Relaxed structures: amorphous SiO2/HfO2 with an oxide layer of 50% Ac and 50% Be

Each slab has the added oxide between SiO2 below and HfO2 above. Learned potentials melted, quenched and relaxed it. DFT then relaxed only its middle, for up to 12 steps.

A slab (Ac4Be4Hf24O106Si24), relaxed in r2SCAN:
162
Lattice="10.5 0 0 0 10.5 0 0 0 30" pbc="T T F"
O 4.485 0.013 5.319
O 4.401 7.62 5.382
O 4.502 2.638 5.866
Si 3.951 9.093 5.918
O 2.312 8.982 5.959
O 3.802 5.15 6.061
Si 5.057 1.201 6.316
O 6.688 1.162 6.481
O 2.048 3.235 6.693
Si 3.596 3.694 6.71
Si 4.222 6.594 6.663
O 0.42 6.954 7.096
Si 1.615 8.083 7.168
O 10.227 4.294 7.319
O 8.996 0.065 7.368
O 5.656 6.439 7.405
O 4.698 9.013 7.382
O 8.428 6.353 7.595
O 2.917 7.122 7.577
Si 7.608 0.792 7.797
O 4.47 0.941 7.833
Si 0.862 3.185 7.794
Si 9.959 5.845 7.835
O 0.477 1.61 7.977
O 0.916 9.347 7.969
Si 10.395 0.1 8.23
O 4.059 3.789 8.257
Si 6.963 6.134 8.297
Si 5.059 10.08 8.53
O 6.933 4.547 8.588
O 8.03 2.126 8.669
O 6.671 10.283 8.696
O 1.39 3.783 9.22
Si 5.424 3.882 9.215
O 10.404 5.945 9.4
O 6.849 7.163 9.57
O 5.846 2.422 9.793
O 10.082 10.363 9.808
O 4.241 9.839 9.852
Si 1.051 5.066 10.137
Si 7.388 2.138 10.255
O 2.413 5.893 10.424
Be 3.003 7.312 10.447
O 4.943 4.585 10.54
O 2.002 0.641 10.611
O 4.473 7.059 10.76
Si 6.038 7.456 10.944
O 7.453 0.778 11.028
O 2.327 8.575 10.981
Si 3.115 10.03 10.964
Si 0.425 0.398 11.076
Be 3.95 5.51 11.154
O 10.288 1.857 11.338
O 7.808 3.312 11.42
O 0.412 4.468 11.479
O 6.032 8.953 11.584
Be 7.244 10.031 11.805
O 6.705 6.527 12.08
Si 0.349 3.053 12.238
O 0.47 9.947 12.376
O 3.773 10.281 12.425
O 3.768 5.208 12.71
O 0.782 6.72 12.8
Be 4.792 9.105 12.924
O 1.704 2.742 12.963
Si 8.1 3.525 13.013
Hf 1.553 8.399 13.024
O 8.044 9.801 13.065
Ac 3.977 2.626 13.315
O 3.583 7.843 13.349
O 9.696 3.399 13.366
O 7.808 4.987 13.705
Si 6.929 6.356 13.661
Si 3.943 6.312 13.878
O 7.333 2.456 13.972
O 5.679 9.163 14.197
Si 7.315 9.139 14.299
O 5.486 6.345 14.404
O 7.775 7.531 14.401
Ac 0.574 5.466 14.703
O 0.949 8.018 14.988
O 2.958 5.89 15.092
O 5.354 1.326 15.156
O 5.444 3.855 15.212
Si 6.368 2.565 15.332
O 2.738 2.867 15.394
O 7.597 9.953 15.686
O 2.341 10.136 15.723
O 10.331 2.25 16.154
Si 1.164 9.086 16.163
Hf 8.816 0.92 16.356
O 10.348 10.028 16.392
Hf 1.701 1.569 16.461
O 7.367 2.464 16.644
Ac 4.862 9.936 16.551
Ac 3.844 4.418 17.006
O 1.333 8.412 17.62
O 3.658 1.251 17.677
O 1.693 5.721 17.826
O 1.908 3.073 17.901
O 9.06 4.905 17.911
O 9.129 8.144 18.148
O 8.575 0.624 18.239
O 1.21 0.635 18.31
O 5.888 4.208 18.462
O 3.792 8.13 18.534
Hf 0.432 4.293 18.656
Hf 10.328 9.676 18.674
Hf 7.724 3.383 18.767
O 5.884 10.059 18.785
O 6.548 6.995 19.03
Hf 8.587 6.602 19.13
Hf 2.131 7.216 19.197
Hf 2.686 1.656 19.363
O 9.632 2.939 19.684
O 3.641 5.537 19.931
O 0.119 5.907 19.894
Hf 7.305 0.12 20.028
Hf 5.739 5.57 20.008
O 6.858 2.082 20.114
O 0.859 8.603 20.146
Hf 4.721 8.959 20.096
O 7.66 4.838 20.191
O 1.545 3.586 20.26
O 9.223 10.158 20.356
O 4.096 2.783 20.584
O 3.804 0.161 20.688
O 1.386 0.987 20.825
O 8.995 7.48 21.003
O 6.537 8.843 21.013
O 3.366 7.905 21.204
Hf 0.158 2.515 21.456
Hf 2.944 4.279 21.602
Hf 5.617 2.425 21.898
O 6.125 6.338 21.908
Hf 10.283 9.447 21.92
Hf 10.342 6.088 21.951
O 6.418 0.469 22.054
O 1.873 5.839 22.199
Hf 2.777 0.748 22.434
O 9.967 4.173 22.48
Hf 7.639 7.791 22.515
O 9.925 1.005 22.577
O 2.025 2.676 22.606
O 4.659 4.3 22.708
O 1.491 9.803 22.738
O 7.446 2.88 22.772
O 0.405 7.714 22.985
Hf 2.496 7.872 22.989
O 8.581 9.471 23.133
O 8.702 6.213 23.222
O 4.493 1.491 23.258
Hf 8.215 1.129 23.692
Hf 5.3 6.013 23.731
O 3.613 9.605 23.69
Hf 5.533 10.056 23.671
O 6.098 8.084 23.842
Hf 8.339 4.256 23.907
O 3.546 6.745 24.233
O 6.685 5.015 24.705
O 8.937 2.6 24.811
O 6.773 0.437 24.862

A slab (Ac4Be4Hf24O106Si24), relaxed in r2SCAN:
162
Lattice="10.5 0 0 0 10.5 0 0 0 29" pbc="T T F"
O 0.985 2.749 5.313
O 1.237 5.369 5.44
O 4.037 5.784 5.511
O 2.121 0.061 5.687
O 10.129 0.573 5.688
O 2.299 7.861 5.665
O 9.185 4.072 5.896
Si 1.067 1.28 6.022
Si 0.334 4.105 6.01
O 6.572 4.59 5.999
Si 2.515 6.272 5.988
O 8.583 8.67 5.992
O 7.373 2.01 6.075
O 6.233 7.219 6.059
Si 5.492 5.781 6.325
Si 7.741 3.559 6.527
O 6.373 9.893 6.532
Si 1.964 9.177 6.562
Si 9.562 9.841 6.6
Si 7.108 8.425 6.691
Si 7.122 0.737 7.09
O 0.416 9.106 7.112
O 8.574 0.166 7.617
O 1.441 1.63 7.591
O 0.587 4.054 7.611
O 2.531 6.176 7.605
O 5.068 5.57 7.885
O 2.905 9.26 7.888
O 7.752 3.458 8.182
O 3.155 3.699 8.155
O 6.284 1.317 8.347
Si 1.657 3.068 8.327
O 7.347 8.009 8.251
Si 3.575 5.255 8.44
Si 6.942 2.537 9.231
O 9.469 8.262 9.476
Si 2.71 9.56 9.469
Si 7.875 8.493 9.693
O 3.219 0.537 9.852
O 1.577 2.716 9.905
O 1.156 9.46 9.916
O 7.162 9.933 9.903
O 3.481 5.68 9.99
O 5.809 3.227 10.144
O 8 1.857 10.286
O 3.486 8.369 10.313
O 1.232 6.95 10.483
Si 0.253 8.245 10.457
Si 2.49 1.683 10.795
Si 2.832 6.925 10.804
Si 7.358 0.577 11.041
O 7.659 7.932 11.251
O 3.707 2.456 11.524
Si 5.311 2.65 11.621
O 5.96 1.089 11.72
O 1.494 0.903 11.772
O 10.137 8.366 11.96
O 8.266 10.359 12.167
O 3.211 6.781 12.357
Si 8.617 8.766 12.355
O 5.834 3.574 12.792
Be 3.842 5.605 13.185
Si 1.466 0.211 13.254
Ac 4.785 8.742 13.34
O 2.507 9.432 13.359
O 3.155 4.386 13.726
O 5.216 6.069 13.751
O 8.093 8.465 13.841
O 0.015 10.282 13.769
Be 5.895 4.662 13.851
O 2.005 1.402 14.2
O 8.765 6.026 14.568
Be 8.141 4.709 14.955
Si 2.582 4.325 15.225
O 0.981 4.588 15.222
Si 8.441 7.46 15.154
O 6.571 4.71 15.294
Ac 1.728 7.652 15.269
O 4.212 7.95 15.336
O 8.894 3.466 15.375
Be 10.42 3.515 15.425
Ac 9.166 0.44 15.632
O 4.12 0.315 15.708
O 6.739 1.112 15.838
O 3.234 5.666 15.932
O 9.747 8.144 15.864
Hf 5.186 6.282 16.035
O 7.067 7.606 16.016
Hf 2.24 1.046 16.089
O 0.415 2.228 16.226
O 3.053 3.075 16.195
Si 5.424 0.604 16.587
O 1.171 9.865 16.646
Ac 7.168 3.284 17.457
O 5.762 9.905 17.631
O 5 4.614 17.666
O 1.52 7.212 17.745
O 5.037 1.741 17.786
O 8.687 9.649 17.833
O 9.002 1.674 17.914
O 5.447 7.11 17.892
Hf 10.394 8.359 18.041
O 2.049 1.651 18.112
O 8.739 7.115 18.095
Hf 0.193 2.857 18.215
Hf 7.043 8.364 18.231
Hf 3.512 3.303 18.349
O 1.659 4.289 18.431
O 9.418 4.352 18.447
Hf 1.995 6.096 19.442
Hf 5.333 0.472 19.542
Hf 8.717 0.481 19.506
O 6.987 4.718 19.468
Hf 5.274 5.834 19.478
O 0.231 9.784 19.454
O 3.628 9.91 19.485
Hf 8.676 5.802 19.581
Hf 1.968 0.355 19.651
O 3.632 4.675 19.811
O 7.034 9.763 19.785
O 7.094 1.792 19.882
O 0.103 6.947 19.928
O 0.115 1.884 19.988
O 3.687 1.956 20.008
O 3.583 7.153 19.995
O 7.034 7.184 19.99
O 1.844 0.728 21.636
O 5.353 0.731 21.634
O 8.854 0.73 21.629
O 1.842 5.979 21.637
O 5.351 5.984 21.634
O 8.849 5.984 21.64
O 1.847 3.252 21.836
O 5.349 3.255 21.826
O 8.848 3.258 21.827
O 1.857 8.504 21.832
O 5.356 8.508 21.824
O 8.859 8.505 21.832
Hf 0.096 2.137 22.119
Hf 3.599 2.14 22.121
Hf 7.101 2.14 22.115
Hf 0.106 7.388 22.126
Hf 3.606 7.391 22.119
Hf 7.106 7.391 22.12
Hf 1.848 4.723 23.221
Hf 5.351 4.725 23.215
Hf 8.848 4.724 23.221
Hf 1.857 9.973 23.221
Hf 5.358 9.973 23.216
Hf 8.859 9.976 23.217
O 0.1 0.762 23.59
O 3.602 0.764 23.589
O 7.11 0.764 23.584
O 0.094 3.571 23.648
O 3.602 3.575 23.646
O 7.098 3.574 23.643
O 0.1 6.012 23.598
O 3.598 6.015 23.587
O 7.097 6.016 23.593
O 3.612 8.823 23.648
O 7.105 8.824 23.645
O 0.11 8.82 23.653

A slab (Ac4Be4Hf24O106Si24), relaxed in r2SCAN:
162
Lattice="10.5 0 0 0 10.5 0 0 0 29" pbc="T T F"
O 3.092 10.142 5.334
O 5.09 1.649 5.352
O 2.459 2.173 5.367
O 7.808 2.2 5.617
O 2.63 7.328 5.641
Si 3.602 1.123 5.837
O 10.441 2.784 5.932
O 6.095 4.151 5.878
O 2.141 4.635 6.025
O 9.418 0.23 6.095
Si 6.279 2.517 6.069
O 0.182 6.115 6.087
Si 3.26 8.761 6.184
Si 1.507 3.139 6.264
Si 9.194 1.832 6.393
Si 1.749 6.162 6.417
O 4.846 8.746 6.408
O 8.343 5.433 6.524
O 9.32 8.074 6.652
O 6.265 6.781 6.824
Si 6.777 5.261 6.869
O 7.219 9.412 6.947
Si 9.443 6.507 7.023
Si 8.832 9.543 7.048
Si 6.088 8.315 7.314
O 3.617 1.126 7.468
O 6.202 2.205 7.667
O 2.619 8.9 7.662
O 1.699 2.822 7.859
O 8.988 1.961 8.018
O 1.749 6.509 8.025
O 6.53 4.688 8.368
Si 3.077 2.262 8.495
O 9.324 9.931 8.546
O 4.138 3.494 8.595
Si 5.746 3.326 8.745
O 9.465 6.393 8.655
Si 2.61 7.685 8.737
O 5.972 8.357 8.947
Si 9.53 0.882 9.092
O 3.969 6.852 9.05
O 0.577 0.904 9.464
Si 5.02 7.623 10.031
O 1.832 8.325 9.966
O 2.743 1.83 10.07
O 6.5 2.942 10.135
Si 9.688 6.777 10.264
O 8.75 0.673 10.53
O 9.525 8.329 10.732
Si 1.462 1.107 10.796
O 8.414 6.041 10.917
O 0.543 6.11 10.908
O 5.791 6.527 10.875
O 4.172 8.669 10.984
Si 2.561 8.758 11.339
Be 9.061 9.579 11.308
O 2.021 10.292 11.596
Si 6.515 3.239 11.744
O 0.259 1.806 11.811
Si 7.093 6.211 11.792
Si 9.144 1.388 11.986
O 4.97 3.057 12.092
O 2.684 4.942 12.218
O 7.913 2.377 12.286
Si 1.494 6.066 12.265
O 6.877 4.716 12.353
O 2.136 7.635 12.425
Be 4.029 4.179 12.614
O 9.1 10.395 12.721
O 7.164 7.436 12.836
O 0.615 5.799 13.593
O 4.277 4.278 14.137
Be 9.366 9.669 14.134
Si 6.916 8.118 14.335
O 5.885 9.354 14.381
O 8.421 8.643 14.735
O 5.603 1.833 14.791
O 0.214 9.725 14.84
Ac 1.871 3.936 14.905
O 2.839 0.815 15.145
Si 5.283 3.378 15.097
O 6.449 6.829 15.225
O 6.672 4.158 15.319
Be 7.319 5.533 15.42
Hf 4.694 0.158 15.486
O 0.157 2.228 15.579
Ac 0.258 7.32 15.637
O 2.17 6.002 15.9
Hf 1.035 0.577 16.044
O 8.693 5.786 16.129
O 4.224 3.41 16.373
O 4.068 8.943 16.399
Ac 4.316 6.319 16.69
Ac 8.756 2.738 17.365
O 4.69 0.796 17.503
O 10.107 0.327 17.566
O 1.751 3.752 17.633
O 1.712 8.503 17.65
O 7.475 0.657 17.871
O 2.158 0.864 17.893
O 7.002 4.558 17.891
O 7.192 8.015 17.967
Hf 3.465 2.711 18.132
Hf 8.266 6.157 18.073
O 9.744 7.688 18.142
Hf 3.471 9.554 18.208
Hf 8.667 9.549 18.374
O 4.252 4.654 18.683
O 9.71 4.958 18.651
O 4.278 7.606 18.73
O 10.181 2.476 19.303
Hf 6.138 0.909 19.388
Hf 0.912 4.234 19.39
Hf 0.888 7.993 19.402
Hf 0.763 0.845 19.456
O 4.851 2.426 19.571
Hf 5.967 4.212 19.555
Hf 5.969 8.05 19.588
O 4.908 9.819 19.663
O 1.641 6.143 19.846
O 10.074 9.652 19.812
O 7.319 2.615 19.917
O 7.043 6.166 19.922
O 2.168 2.574 19.953
O 2.154 9.591 19.951
O 7.401 9.64 19.995
O 0.902 0.878 21.61
O 6.151 0.873 21.622
O 0.897 4.374 21.61
O 6.147 4.368 21.624
O 0.899 7.876 21.612
O 6.148 7.864 21.623
O 3.431 0.873 21.806
O 8.679 0.871 21.816
O 3.427 4.377 21.808
O 8.674 4.368 21.824
O 3.428 7.876 21.808
O 8.677 7.87 21.819
Hf 2.313 2.624 22.089
Hf 7.562 2.619 22.11
Hf 2.312 6.125 22.092
Hf 7.562 6.119 22.11
Hf 2.313 9.625 22.092
Hf 7.565 9.62 22.106
Hf 4.897 0.872 23.203
Hf 10.154 0.872 23.201
Hf 4.895 4.373 23.204
Hf 10.154 4.37 23.202
Hf 4.896 7.872 23.204
Hf 10.152 7.871 23.202
O 0.95 2.625 23.568
O 3.75 2.624 23.619
O 6.192 2.619 23.583
O 9.007 2.618 23.636
O 0.948 6.123 23.569
O 3.75 6.126 23.623
O 6.193 6.117 23.583
O 9.008 6.123 23.632
O 0.948 9.627 23.567
O 3.749 9.623 23.626
O 6.192 9.621 23.573
O 9.006 9.623 23.632

A slab (Ac4Be4Hf24O106Si24), relaxed in r2SCAN:
162
Lattice="10.5 0 0 0 10.5 0 0 0 29" pbc="T T F"
O 4.387 8.602 5.398
O 2.157 7.042 5.538
O 7.006 9.18 5.563
O 1.742 9.541 5.616
O 4.971 0.527 5.808
O 9.665 8.575 5.826
Si 2.89 8.423 5.974
Si 5.517 9.542 6.115
O 10.315 5.756 6.218
O 10.125 0.453 6.346
O 5.868 2.868 6.253
O 2.182 4.626 6.278
O 7.888 6.806 6.322
O 8.047 4.34 6.423
Si 8.16 8.385 6.397
Si 0.329 9.527 6.436
Si 1.388 6 6.516
O 3.144 2.26 6.561
Si 4.702 1.822 6.72
O 0.4 2.81 6.737
Si 8.85 5.644 6.887
Si 1.938 3.24 7.041
Si 7.188 3.207 7.145
Si 9.874 1.693 7.318
O 8.286 2.009 7.3
O 3.113 8.473 7.591
O 5.635 9.435 7.728
O 1.496 6.551 8.047
O 8.072 8.752 7.991
O 0.643 9.047 7.974
O 4.987 1.571 8.312
O 8.966 5.626 8.51
Si 1.843 8.073 8.515
O 1.97 3.516 8.626
O 6.578 3.609 8.614
O 10.328 1.296 8.803
Si 6.776 9.222 8.855
O 7.665 0.111 9.454
Si 5.543 2.645 9.46
O 4.35 3.746 9.659
Si 9.176 0.658 9.86
Si 2.829 3.447 9.992
Si 9.005 5.835 10.084
O 1.896 8.199 10.105
O 6.155 8.478 10.137
O 8.413 7.308 10.356
O 0.066 5.827 10.471
O 9.893 9.875 10.56
O 5.959 1.975 10.826
O 2.724 2.113 10.936
O 2.34 4.635 10.958
O 8.105 4.875 11.043
O 9.211 1.736 11.108
Si 7.184 7.855 11.226
Si 1.094 5.386 11.618
Si 1.43 8.137 11.65
Si 9.437 9.348 12.009
O 6.499 6.72 12.124
O 1.966 6.699 12.205
O 10.384 8.067 12.193
O 7.863 8.983 12.166
Si 7.141 5.185 12.332
O 2.014 9.415 12.363
Si 9.876 1.688 12.602
Si 2.562 2.067 12.561
O 5.833 4.324 12.551
O 0.979 1.823 12.801
O 0.376 4.686 12.81
O 9.616 0.076 13.107
O 3.349 0.782 13.269
Ac 5.935 1.895 13.254
O 3.249 3.248 13.403
O 9.159 2.715 13.552
O 8.032 5.177 13.699
Ac 3.937 5.684 13.697
Si 2.755 9.789 13.758
O 3.966 8.773 13.966
O 7.312 0.1 14.396
Hf 9.886 4.431 14.565
Be 8.726 10.101 14.557
O 1.739 10.025 15.014
O 6.129 3.405 15.17
O 5.744 6.432 15.184
O 1.247 4.399 15.374
O 9.545 9.13 15.401
Ac 5.836 9.068 15.466
Hf 7.107 5.132 15.63
O 2.703 6.657 15.687
O 4.826 1.057 15.822
O 8.963 6.13 15.878
Be 0.443 9.664 15.909
O 9.091 3.335 15.996
Ac 2.35 1.92 16.181
Be 1.852 5.486 16.205
O 0.18 0.535 16.889
Hf 5.856 2.321 16.938
O 0.719 8.522 17.231
O 3.986 9.06 17.234
O 4.103 3.364 17.318
Hf 9.106 7.686 17.252
O 7.597 9.046 17.271
O 7.596 1.278 17.351
O 7.083 4.078 17.365
Hf 9.462 2.098 17.534
Hf 2.643 7.608 17.488
O 0.729 3.06 17.674
O 1.821 5.704 17.784
O 7.019 6.683 18.083
O 4.339 6.582 18.384
O 2.352 0.652 18.509
O 9.537 5.991 18.528
Be 5.71 7.372 18.57
O 5.603 0.829 18.7
Hf 0.56 10.043 18.793
Hf 7.542 10.277 18.817
Hf 0.534 4.575 18.889
Hf 4.037 4.625 18.866
Hf 4.024 10.158 18.932
Hf 7.702 5.013 18.957
O 9.392 0.748 19.14
O 9.329 8.737 19.219
O 9.201 3.517 19.28
O 2.296 8.679 19.359
O 5.769 8.726 19.363
O 2.35 3.779 19.505
O 5.813 3.913 19.453
O 0.547 4.76 21.023
O 4.048 4.761 21.024
O 7.55 4.757 21.023
O 0.555 10.011 21.019
O 4.054 10.006 21.019
O 7.549 10.009 21.022
O 0.548 2.235 21.217
O 4.051 2.232 21.21
O 7.546 2.232 21.214
O 0.545 7.483 21.218
O 4.048 7.481 21.22
O 7.553 7.479 21.211
Hf 2.299 3.35 21.503
Hf 9.297 3.349 21.505
Hf 5.798 3.352 21.505
Hf 2.298 8.597 21.502
Hf 5.801 8.598 21.504
Hf 9.298 8.599 21.502
Hf 0.55 0.762 22.603
Hf 4.051 0.762 22.601
Hf 7.547 0.764 22.605
Hf 0.544 6.012 22.608
Hf 4.045 6.011 22.61
Hf 7.549 6.013 22.607
O 2.303 1.908 23.026
O 5.796 1.913 23.033
O 9.296 1.912 23.032
O 2.296 4.716 22.979
O 5.795 4.719 22.98
O 9.296 4.72 22.978
O 2.292 7.158 23.032
O 5.801 7.161 23.031
O 9.294 7.164 23.038
O 2.303 9.966 22.974
O 5.802 9.969 22.976
O 9.302 9.972 22.971

A slab (Ac4Be4Hf24O106Si24), relaxed in r2SCAN:
162
Lattice="10.5 0 0 0 10.5 0 0 0 29" pbc="T T F"
O 1.002 2.716 5.442
O 2.104 0.169 5.504
O 2.278 7.878 5.463
O 9.487 4.816 5.559
O 1.642 5.239 5.57
O 3.65 2.209 5.707
O 10.461 9.365 5.766
Si 0.465 4.179 5.984
Si 1.547 9.244 6.045
Si 2.14 1.703 6.056
O 4.192 6.049 6.149
O 9.032 7.354 6.149
O 7.857 9.764 6.112
O 6.905 5.936 6.207
Si 2.596 6.413 6.168
O 5.622 3.816 6.306
Si 8.516 5.862 6.42
O 6.033 1.217 6.478
Si 9.152 8.893 6.578
Si 4.952 2.414 6.654
Si 5.515 5.344 6.821
Si 6.982 0.121 7.181
O 0.287 3.91 7.574
O 1.738 9.137 7.649
O 2.01 1.713 7.692
O 2.138 6.531 7.723
O 8.753 5.523 7.984
O 6.092 9.52 8.011
O 8.085 0.843 8.164
O 4.447 2.524 8.205
O 9.304 9.105 8.213
O 5.449 5.414 8.457
Si 2.284 7.912 8.546
O 3.814 0.083 8.572
Si 3.244 1.565 8.735
Si 9.769 4.477 8.674
O 3.886 8.082 8.794
Si 4.805 9.402 8.982
Si 8.923 10.346 9.172
O 8.714 3.409 9.355
O 10.234 0.511 9.884
O 0.186 4.99 9.9
O 6.859 7.168 9.937
O 1.401 7.885 9.867
Si 5.864 5.92 9.956
Be 7.002 8.617 10.244
O 2.944 1.917 10.274
O 5.49 9.354 10.447
O 7.992 9.772 10.35
O 6.522 4.572 10.646
Si 7.89 3.651 10.735
O 4.57 6.238 10.92
O 7.323 2.313 11.425
Si 1.075 7.817 11.443
Si 0.008 0.296 11.479
Si 10.397 5.079 11.507
O 8.844 4.548 11.707
Si 2.864 1.404 11.829
O 10.445 6.721 11.805
O 0.4 9.245 11.843
Be 7.636 0.832 11.878
O 3.706 10.491 11.905
O 1.272 1.118 12.081
Si 5.128 9.729 12.06
O 2.473 7.456 12.161
O 9.178 0.649 12.318
Si 4.002 6.906 12.305
O 6.421 0.032 12.523
O 0.807 4.425 12.607
O 4.889 8.248 12.681
O 3.415 2.345 12.986
Ac 5.578 3.519 13.21
O 4.062 5.774 13.445
O 8.169 7.551 13.981
Ac 9.326 9.559 14.292
Ac 0.405 5.789 14.672
O 0.725 8.204 14.662
O 6.614 2.158 14.755
O 6.212 5.271 14.811
Be 2.085 8.169 15.337
Ac 1.866 1.866 15.425
Hf 7.259 6.825 15.452
O 5.448 10.409 15.466
Hf 4.306 5.803 15.565
O 5.255 7.702 15.639
O 2.555 6.687 15.664
O 3.071 9.318 15.696
O 0.18 3.586 15.802
O 3.762 3.835 15.818
O 0.103 0.305 15.857
Si 6.558 1.049 15.886
Si 4.624 9.151 16.1
O 7.967 0.313 16.22
O 8.96 6.05 16.159
O 7.529 7.978 17.204
O 6.002 1.818 17.302
O 5.29 5.295 17.477
Hf 9.633 0.352 17.622
O 3.261 1.715 17.573
O 0.484 5.55 17.641
O 0.609 1.925 17.654
Hf 4.479 3.347 17.66
Hf 9.928 3.731 17.667
O 4.903 9.245 17.714
O 10.318 8.784 17.77
Hf 9.294 6.949 18.009
O 8.626 2.187 18.194
O 8.364 4.927 18.392
Be 4.215 10.239 18.698
O 2.603 7.256 18.815
O 7.925 10.321 18.937
O 2.954 3.844 18.957
Hf 6.649 8.699 18.972
Hf 6.972 1.598 19.131
Hf 1.856 1.805 19.137
Hf 6.582 5.499 19.104
Hf 1.385 8.787 19.136
O 2.758 10.331 19.142
Hf 1.752 5.519 19.171
O 5.792 3.494 19.436
O 0.273 0.219 19.537
O 0.406 3.649 19.537
O 7.94 7.168 19.485
O 5.426 0.177 19.595
O 5.441 7.127 19.615
O 0.198 7.048 19.667
O 1.433 1.863 21.231
O 6.681 1.858 21.219
O 1.437 5.36 21.237
O 6.683 5.365 21.221
O 1.434 8.855 21.23
O 6.682 8.857 21.225
O 4.154 1.851 21.419
O 9.409 1.861 21.42
O 4.159 5.354 21.428
O 9.41 5.358 21.425
O 4.157 8.852 21.425
O 9.408 8.859 21.419
Hf 0.025 0.108 21.71
Hf 5.271 0.104 21.708
Hf 0.027 3.609 21.719
Hf 5.27 3.603 21.703
Hf 0.028 7.108 21.716
Hf 5.276 7.104 21.713
Hf 2.689 1.85 22.815
Hf 7.937 1.858 22.804
Hf 2.692 5.351 22.821
Hf 7.937 5.358 22.807
Hf 2.689 8.85 22.816
Hf 7.94 8.858 22.807
O 1.398 0.107 23.182
O 3.84 0.1 23.241
O 6.645 0.114 23.177
O 9.087 0.108 23.233
O 1.398 3.603 23.194
O 3.841 3.598 23.238
O 6.645 3.61 23.17
O 9.085 3.607 23.24
O 1.397 7.11 23.192
O 3.841 7.1 23.243
O 6.647 7.109 23.186
O 9.087 7.11 23.234

A slab (Ac4Be4Hf24O106Si24), relaxed in r2SCAN:
162
Lattice="10.5 0 0 0 10.5 0 0 0 29" pbc="T T F"
O 3.56 4.599 5.303
O 1.228 3.155 5.506
O 5.62 2.829 5.63
O 6.222 5.467 5.558
O 1.014 5.761 5.656
O 0.452 0.403 5.901
O 6.392 0.08 6.014
Si 5.069 4.354 5.95
Si 2.032 4.522 5.955
O 8.871 6.285 5.971
O 6.923 8.059 6.079
O 0.21 8.219 6.161
Si 7.275 6.494 6.313
Si 0.953 1.858 6.467
Si 10.4 6.647 6.458
Si 6.131 1.59 6.582
Si 10.399 9.663 6.834
Si 7.186 9.444 6.894
O 8.786 9.761 7.004
O 2.431 1.623 7.077
O 7.603 1.926 7.141
O 10.278 2.245 7.521
O 4.848 4.446 7.557
O 2.263 4.556 7.567
O 5.017 1.381 7.735
O 8.531 4.134 7.897
O 7.056 6.276 7.904
Si 8.781 2.547 8.029
O 0.083 6.417 8.068
Si 3.51 1.493 8.269
O 0.661 9.747 8.279
O 6.623 9.384 8.429
Si 3.548 4.322 8.526
Si 7.683 5.137 8.835
O 3.064 0.186 9.078
O 3.448 2.837 9.174
O 5.161 7.38 9.277
O 8.477 2.114 9.559
Si 10.255 6.043 9.592
Si 1.59 10.148 9.561
O 6.795 4.158 9.782
O 8.658 5.971 9.776
Si 5.936 8.752 9.752
O 3.931 5.133 9.887
O 0.332 4.566 10.04
O 0.88 0.747 10.467
Si 4.719 6.434 10.507
O 2.086 8.941 10.494
Si 7.597 2.971 10.658
O 0.163 7.128 10.707
O 4.747 9.399 10.711
O 7.162 8.453 10.761
O 3.557 7.084 11.392
Si 3.402 8.69 11.389
O 6.482 2.237 11.517
Si 10.357 4.007 11.519
O 5.992 6.268 11.507
O 8.752 3.694 11.57
Si 0.458 1.103 12.038
O 0.741 2.76 11.987
Si 7.051 7.465 12.069
Ac 4.278 3.311 12.165
Si 10.143 6.886 12.246
O 9.478 0.67 12.341
O 8.494 6.762 12.325
O 0.017 5.271 12.544
O 3.186 9.031 12.955
O 1.588 0.539 13.075
O 4.267 0.908 13.194
O 0.232 7.856 13.309
O 6.628 8.293 13.354
Ac 7.415 0.861 13.613
Si 3 10.494 13.679
O 5.657 4.375 13.752
O 3.164 2.869 14.215
O 8.459 2.611 14.442
O 2.538 5.513 14.447
Ac 8.558 4.831 14.453
Be 4.148 1.739 14.606
Be 7.187 8.298 14.841
Be 2.985 4.204 14.936
O 5.535 2.143 15.118
Ac 1.716 7.451 15.129
Si 5.521 3.765 15.249
O 3.156 10.397 15.308
O 7.903 7.111 15.411
O 7.158 9.714 15.557
O 10.29 6.044 15.975
O 4.155 4.232 16.079
O 6.72 4.359 16.13
Be 9.088 7.174 16.39
O 9.445 8.597 17.207
O 5.115 8.938 17.39
O 1.759 9.003 17.42
Hf 6.874 10.194 17.439
O 5.243 0.97 17.515
O 1.728 3.872 17.535
O 1.954 6.395 17.542
O 8.771 0.787 17.614
O 1.709 1.013 17.601
O 8.889 3.829 17.566
O 5.294 6.071 17.74
Hf 3.473 10.215 17.684
Hf 0.06 5.029 17.833
Hf 3.459 5.053 17.843
O 8.705 6.32 17.767
Hf 7.131 5.063 17.94
Hf 0.068 10.208 17.923
O 7.136 8.784 18.896
Hf 8.792 2.324 19.011
Hf 1.765 2.422 19.04
O 3.738 3.478 19.039
Hf 5.29 7.649 19.032
O 6.844 3.463 19.061
Hf 1.83 7.704 19.113
Hf 8.866 7.744 19.145
Hf 5.298 2.124 19.169
O 0.037 3.495 19.348
O 3.525 8.833 19.259
O 0.007 1.028 19.537
O 3.514 0.964 19.493
O 7.019 0.982 19.543
O 0.105 6.297 19.488
O 0.09 8.895 19.473
O 3.511 6.292 19.567
O 7.033 6.342 19.623
O 1.782 2.179 21.215
O 5.285 2.182 21.212
O 8.776 2.185 21.216
O 1.798 7.428 21.208
O 5.292 7.431 21.208
O 8.784 7.433 21.215
O 1.791 4.901 21.408
O 5.291 4.903 21.41
O 8.79 4.907 21.418
O 1.787 10.153 21.404
O 5.291 10.156 21.403
O 8.789 10.155 21.407
Hf 0.038 0.769 21.698
Hf 3.539 0.77 21.693
Hf 7.039 0.774 21.695
Hf 0.043 6.016 21.698
Hf 3.542 6.019 21.695
Hf 7.039 6.022 21.7
Hf 1.788 3.432 22.8
Hf 5.287 3.433 22.8
Hf 8.786 3.433 22.805
Hf 1.793 8.681 22.793
Hf 5.292 8.684 22.793
Hf 8.79 8.685 22.798
O 0.032 2.137 23.171
O 3.537 2.139 23.168
O 7.032 2.14 23.173
O 0.042 4.579 23.23
O 3.537 4.582 23.226
O 7.037 4.583 23.23
O 0.048 7.387 23.165
O 3.546 7.389 23.166
O 7.036 7.392 23.172
O 0.04 9.828 23.224
O 3.54 9.832 23.218
O 7.042 9.834 23.221
